Relaxed structures from a DFT study of C2H6 adsorbed on Al-terminated RuAl(100)

They can include metastable forms and reference structures, such as a clean host or a free molecule. Learned potentials proposed many of the starting structures, and made any amorphous part.

A slab (Al48C2H6Ru36), relaxed in rev-vdW-DF2 with the first 48 atoms held:
92
Lattice="10.7907 0 0 -4.1503 9.9606 0 0 0 27.5" pbc="T T F"
Al 0 0 6
Al 4.15 0.83 6
Al 8.3 1.66 6
Al 1.66 2.49 6
Al 5.81 3.32 6
Al -0.83 4.15 6
Al 3.32 4.98 6
Al 7.471 5.81 6
Al 0.83 6.64 6
Al 4.98 7.471 6
Al -1.66 8.3 6
Al 2.49 9.131 6
Ru 2.075 0.415 7.496
Ru 6.225 1.245 7.496
Ru -0.415 2.075 7.496
Ru 3.735 2.905 7.496
Ru 7.886 3.735 7.496
Ru 1.245 4.565 7.496
Ru 5.395 5.395 7.496
Ru -1.245 6.225 7.496
Ru 2.905 7.056 7.496
Ru 7.055 7.886 7.496
Ru 0.415 8.716 7.496
Ru 4.565 9.546 7.496
Al 0 0 8.993
Al 4.15 0.83 8.993
Al 8.3 1.66 8.993
Al 1.66 2.49 8.993
Al 5.81 3.32 8.993
Al -0.83 4.15 8.993
Al 3.32 4.98 8.993
Al 7.471 5.81 8.993
Al 0.83 6.64 8.993
Al 4.98 7.471 8.993
Al -1.66 8.3 8.993
Al 2.49 9.131 8.993
Ru 2.075 0.415 10.489
Ru 6.225 1.245 10.489
Ru -0.415 2.075 10.489
Ru 3.735 2.905 10.489
Ru 7.886 3.735 10.489
Ru 1.245 4.565 10.489
Ru 5.395 5.395 10.489
Ru -1.245 6.225 10.489
Ru 2.905 7.056 10.489
Ru 7.055 7.886 10.489
Ru 0.415 8.716 10.489
Ru 4.565 9.546 10.489
Al 0 0 11.968
Al 4.15 0.83 11.967
Al 8.301 1.66 11.968
Al 1.66 2.49 11.967
Al 5.81 3.32 11.968
Al -0.83 4.151 11.968
Al 3.32 4.98 11.968
Al 7.471 5.81 11.968
Al 0.83 6.641 11.968
Al 4.98 7.471 11.968
Al -1.66 8.301 11.968
Al 2.49 9.13 11.968
Ru 2.075 0.415 13.533
Ru 6.226 1.245 13.532
Ru -0.416 2.075 13.532
Ru 3.735 2.905 13.532
Ru 7.885 3.736 13.534
Ru 1.245 4.566 13.533
Ru 5.396 5.396 13.532
Ru -1.245 6.226 13.533
Ru 2.906 7.056 13.533
Ru 7.055 7.885 13.532
Ru 0.415 8.715 13.533
Ru 4.566 9.545 13.534
Al 0.002 0.001 14.794
Al 4.152 0.831 14.788
Al 8.3 1.66 14.794
Al 1.659 2.49 14.788
Al 5.808 3.32 14.793
Al -0.829 4.151 14.794
Al 3.321 4.98 14.792
Al 7.471 5.81 14.794
Al 0.83 6.64 14.794
Al 4.98 7.47 14.794
Al -1.66 8.301 14.793
Al 2.49 9.131 14.794
H 3.575 0.581 17.536
H 2.361 2.83 17.512
H 4.57 1.861 18.27
C 3.637 1.289 18.382
C 2.418 2.205 18.421
H 1.482 1.631 18.489
H 3.72 0.686 19.298
H 2.455 2.891 19.28

A slab (Al48C2H6Ru36), relaxed in rev-vdW-DF2 with the first 48 atoms held:
92
Lattice="10.7907 0 0 -4.1503 9.9606 0 0 0 27.5" pbc="T T F"
Al 0 0 6
Al 4.15 0.83 6
Al 8.3 1.66 6
Al 1.66 2.49 6
Al 5.81 3.32 6
Al -0.83 4.15 6
Al 3.32 4.98 6
Al 7.471 5.81 6
Al 0.83 6.64 6
Al 4.98 7.471 6
Al -1.66 8.3 6
Al 2.49 9.131 6
Ru 2.075 0.415 7.496
Ru 6.225 1.245 7.496
Ru -0.415 2.075 7.496
Ru 3.735 2.905 7.496
Ru 7.886 3.735 7.496
Ru 1.245 4.565 7.496
Ru 5.395 5.395 7.496
Ru -1.245 6.225 7.496
Ru 2.905 7.056 7.496
Ru 7.055 7.886 7.496
Ru 0.415 8.716 7.496
Ru 4.565 9.546 7.496
Al 0 0 8.993
Al 4.15 0.83 8.993
Al 8.3 1.66 8.993
Al 1.66 2.49 8.993
Al 5.81 3.32 8.993
Al -0.83 4.15 8.993
Al 3.32 4.98 8.993
Al 7.471 5.81 8.993
Al 0.83 6.64 8.993
Al 4.98 7.471 8.993
Al -1.66 8.3 8.993
Al 2.49 9.131 8.993
Ru 2.075 0.415 10.489
Ru 6.225 1.245 10.489
Ru -0.415 2.075 10.489
Ru 3.735 2.905 10.489
Ru 7.886 3.735 10.489
Ru 1.245 4.565 10.489
Ru 5.395 5.395 10.489
Ru -1.245 6.225 10.489
Ru 2.905 7.056 10.489
Ru 7.055 7.886 10.489
Ru 0.415 8.716 10.489
Ru 4.565 9.546 10.489
Al 0 0 11.967
Al 4.151 0.83 11.968
Al 8.3 1.66 11.967
Al 1.66 2.49 11.968
Al 5.81 3.32 11.968
Al -0.83 4.15 11.968
Al 3.321 4.98 11.968
Al 7.471 5.81 11.968
Al 0.83 6.641 11.968
Al 4.98 7.471 11.968
Al -1.66 8.3 11.968
Al 2.49 9.131 11.968
Ru 2.076 0.415 13.532
Ru 6.225 1.245 13.533
Ru -0.415 2.075 13.531
Ru 3.735 2.906 13.533
Ru 7.885 3.736 13.532
Ru 1.246 4.566 13.532
Ru 5.395 5.396 13.533
Ru -1.244 6.225 13.533
Ru 2.905 7.055 13.533
Ru 7.056 7.885 13.532
Ru 0.416 8.715 13.533
Ru 4.566 9.546 13.533
Al 4.15 0.83 14.794
Al 8.301 1.662 14.788
Al 1.659 2.49 14.792
Al 5.811 3.321 14.794
Al -0.829 4.148 14.793
Al 3.32 4.98 14.794
Al 7.471 5.81 14.794
Al 0.83 6.641 14.794
Al 4.98 7.472 14.794
Al -1.66 8.301 14.794
Al 2.491 9.131 14.793
Al -4.15 9.96 14.787
H 0.119 0.698 17.498
H 8.387 1.109 17.555
H 9.284 2.493 18.22
C 10.317 0.579 18.422
C 9.052 1.429 18.376
H 5.934 9.471 18.532
H 0.179 0.87 19.259
H 8.473 1.345 19.308

A slab (Al48C2H6Ru36), relaxed in rev-vdW-DF2 with the first 48 atoms held:
92
Lattice="10.7907 0 0 -4.1503 9.9606 0 0 0 27.5" pbc="T T F"
Al 0 0 6
Al 4.15 0.83 6
Al 8.3 1.66 6
Al 1.66 2.49 6
Al 5.81 3.32 6
Al -0.83 4.15 6
Al 3.32 4.98 6
Al 7.471 5.81 6
Al 0.83 6.64 6
Al 4.98 7.471 6
Al -1.66 8.3 6
Al 2.49 9.131 6
Ru 2.075 0.415 7.496
Ru 6.225 1.245 7.496
Ru -0.415 2.075 7.496
Ru 3.735 2.905 7.496
Ru 7.886 3.735 7.496
Ru 1.245 4.565 7.496
Ru 5.395 5.395 7.496
Ru -1.245 6.225 7.496
Ru 2.905 7.056 7.496
Ru 7.055 7.886 7.496
Ru 0.415 8.716 7.496
Ru 4.565 9.546 7.496
Al 0 0 8.993
Al 4.15 0.83 8.993
Al 8.3 1.66 8.993
Al 1.66 2.49 8.993
Al 5.81 3.32 8.993
Al -0.83 4.15 8.993
Al 3.32 4.98 8.993
Al 7.471 5.81 8.993
Al 0.83 6.64 8.993
Al 4.98 7.471 8.993
Al -1.66 8.3 8.993
Al 2.49 9.131 8.993
Ru 2.075 0.415 10.489
Ru 6.225 1.245 10.489
Ru -0.415 2.075 10.489
Ru 3.735 2.905 10.489
Ru 7.886 3.735 10.489
Ru 1.245 4.565 10.489
Ru 5.395 5.395 10.489
Ru -1.245 6.225 10.489
Ru 2.905 7.056 10.489
Ru 7.055 7.886 10.489
Ru 0.415 8.716 10.489
Ru 4.565 9.546 10.489
Al 0 0 11.968
Al 4.15 0.83 11.967
Al 8.3 1.66 11.968
Al 1.66 2.49 11.968
Al 5.811 3.32 11.968
Al -0.83 4.15 11.968
Al 3.32 4.98 11.968
Al 7.47 5.81 11.968
Al 0.83 6.64 11.968
Al 4.98 7.47 11.968
Al -1.66 8.3 11.966
Al 2.49 9.13 11.968
Ru 2.075 0.415 13.532
Ru 6.225 1.245 13.533
Ru -0.416 2.076 13.532
Ru 3.735 2.906 13.532
Ru 7.885 3.735 13.533
Ru 1.245 4.565 13.534
Ru 5.395 5.395 13.533
Ru -1.245 6.224 13.532
Ru 2.906 7.055 13.532
Ru 7.055 7.885 13.532
Ru 0.415 8.716 13.533
Ru 4.565 9.546 13.533
Al 0.001 0.001 14.792
Al 4.149 0.831 14.787
Al 8.3 1.66 14.794
Al 1.66 2.488 14.793
Al 5.81 3.32 14.794
Al -0.831 4.151 14.794
Al 3.32 4.98 14.794
Al 7.471 5.811 14.794
Al 0.83 6.642 14.793
Al 4.981 7.471 14.794
Al -1.66 8.299 14.787
Al 2.489 9.13 14.793
H 4.348 0.267 17.515
H -1.982 8.888 17.491
H 3.038 1.141 18.342
C 3.666 0.239 18.384
H -0.698 8.025 18.369
C -1.326 8.928 18.379
H 4.292 0.306 19.285
H -1.982 8.873 19.26

A slab (Al48C2H6Ru36), relaxed in rev-vdW-DF2 with the first 48 atoms held:
92
Lattice="10.7907 0 0 -4.1503 9.9606 0 0 0 27.5" pbc="T T F"
Al 0 0 6
Al 4.15 0.83 6
Al 8.3 1.66 6
Al 1.66 2.49 6
Al 5.81 3.32 6
Al -0.83 4.15 6
Al 3.32 4.98 6
Al 7.471 5.81 6
Al 0.83 6.64 6
Al 4.98 7.471 6
Al -1.66 8.3 6
Al 2.49 9.131 6
Ru 2.075 0.415 7.496
Ru 6.225 1.245 7.496
Ru -0.415 2.075 7.496
Ru 3.735 2.905 7.496
Ru 7.886 3.735 7.496
Ru 1.245 4.565 7.496
Ru 5.395 5.395 7.496
Ru -1.245 6.225 7.496
Ru 2.905 7.056 7.496
Ru 7.055 7.886 7.496
Ru 0.415 8.716 7.496
Ru 4.565 9.546 7.496
Al 0 0 8.993
Al 4.15 0.83 8.993
Al 8.3 1.66 8.993
Al 1.66 2.49 8.993
Al 5.81 3.32 8.993
Al -0.83 4.15 8.993
Al 3.32 4.98 8.993
Al 7.471 5.81 8.993
Al 0.83 6.64 8.993
Al 4.98 7.471 8.993
Al -1.66 8.3 8.993
Al 2.49 9.131 8.993
Ru 2.075 0.415 10.489
Ru 6.225 1.245 10.489
Ru -0.415 2.075 10.489
Ru 3.735 2.905 10.489
Ru 7.886 3.735 10.489
Ru 1.245 4.565 10.489
Ru 5.395 5.395 10.489
Ru -1.245 6.225 10.489
Ru 2.905 7.056 10.489
Ru 7.055 7.886 10.489
Ru 0.415 8.716 10.489
Ru 4.565 9.546 10.489
Al 0 0 11.968
Al 4.15 0.83 11.967
Al 8.301 1.66 11.968
Al 1.66 2.49 11.968
Al 5.81 3.32 11.967
Al -0.83 4.15 11.968
Al 3.32 4.98 11.967
Al 7.471 5.811 11.968
Al 0.83 6.641 11.968
Al 4.98 7.471 11.968
Al -1.66 8.3 11.968
Al 2.49 9.131 11.968
Ru 2.074 0.415 13.532
Ru 6.225 1.245 13.533
Ru -0.415 2.075 13.534
Ru 3.735 2.905 13.532
Ru 7.886 3.736 13.532
Ru 1.244 4.566 13.532
Ru 5.395 5.396 13.532
Ru -1.245 6.226 13.533
Ru 2.905 7.056 13.532
Ru 7.055 7.886 13.533
Ru 0.415 8.716 13.533
Ru 4.566 9.545 13.532
Al 0.001 0 14.794
Al 4.148 0.831 14.788
Al 8.299 1.66 14.794
Al 1.662 2.491 14.793
Al 5.812 3.321 14.787
Al -0.831 4.151 14.794
Al 3.32 4.979 14.792
Al 7.47 5.81 14.794
Al 0.83 6.641 14.794
Al 4.98 7.47 14.794
Al -1.66 8.301 14.794
Al 2.49 9.132 14.793
H 4.74 0.888 17.542
H 5.109 3.418 17.494
H 3.375 1.756 18.281
C 4.449 1.539 18.385
C 5.28 2.817 18.405
H 6.357 2.599 18.462
H 4.585 0.952 19.305
H 5.021 3.456 19.262

A slab (Al48C2H6Ru36), relaxed in rev-vdW-DF2 with the first 48 atoms held:
92
Lattice="10.7907 0 0 -4.1503 9.9606 0 0 0 27.5" pbc="T T F"
Al 0 0 6
Al 4.15 0.83 6
Al 8.3 1.66 6
Al 1.66 2.49 6
Al 5.81 3.32 6
Al -0.83 4.15 6
Al 3.32 4.98 6
Al 7.471 5.81 6
Al 0.83 6.64 6
Al 4.98 7.471 6
Al -1.66 8.3 6
Al 2.49 9.131 6
Ru 2.075 0.415 7.496
Ru 6.225 1.245 7.496
Ru -0.415 2.075 7.496
Ru 3.735 2.905 7.496
Ru 7.886 3.735 7.496
Ru 1.245 4.565 7.496
Ru 5.395 5.395 7.496
Ru -1.245 6.225 7.496
Ru 2.905 7.056 7.496
Ru 7.055 7.886 7.496
Ru 0.415 8.716 7.496
Ru 4.565 9.546 7.496
Al 0 0 8.993
Al 4.15 0.83 8.993
Al 8.3 1.66 8.993
Al 1.66 2.49 8.993
Al 5.81 3.32 8.993
Al -0.83 4.15 8.993
Al 3.32 4.98 8.993
Al 7.471 5.81 8.993
Al 0.83 6.64 8.993
Al 4.98 7.471 8.993
Al -1.66 8.3 8.993
Al 2.49 9.131 8.993
Ru 2.075 0.415 10.489
Ru 6.225 1.245 10.489
Ru -0.415 2.075 10.489
Ru 3.735 2.905 10.489
Ru 7.886 3.735 10.489
Ru 1.245 4.565 10.489
Ru 5.395 5.395 10.489
Ru -1.245 6.225 10.489
Ru 2.905 7.056 10.489
Ru 7.055 7.886 10.489
Ru 0.415 8.716 10.489
Ru 4.565 9.546 10.489
Al 0 0 11.968
Al 4.15 0.83 11.967
Al 8.3 1.66 11.968
Al 1.66 2.49 11.968
Al 5.811 3.32 11.968
Al -0.83 4.15 11.968
Al 3.32 4.98 11.968
Al 7.47 5.81 11.968
Al 0.83 6.64 11.968
Al 4.981 7.47 11.968
Al -1.66 8.3 11.967
Al 2.49 9.13 11.968
Ru 2.075 0.415 13.532
Ru 6.225 1.245 13.532
Ru -0.416 2.076 13.532
Ru 3.735 2.906 13.532
Ru 7.885 3.735 13.533
Ru 1.245 4.565 13.534
Ru 5.395 5.395 13.533
Ru -1.245 6.225 13.532
Ru 2.906 7.055 13.532
Ru 7.055 7.885 13.532
Ru 0.415 8.716 13.533
Ru 4.565 9.546 13.533
Al 0.001 0.001 14.792
Al 4.149 0.831 14.788
Al 8.3 1.66 14.794
Al 1.661 2.488 14.793
Al 5.81 3.32 14.794
Al -0.83 4.151 14.794
Al 3.321 4.98 14.794
Al 7.471 5.811 14.794
Al 0.83 6.642 14.793
Al 4.981 7.471 14.794
Al -1.659 8.299 14.787
Al 2.489 9.13 14.793
H 4.394 0.234 17.524
H -1.951 8.884 17.515
H -0.659 7.979 18.338
C 3.735 0.188 18.409
H 3.119 1.099 18.412
C -1.275 8.889 18.388
H 4.386 0.219 19.295
H -1.909 8.816 19.284
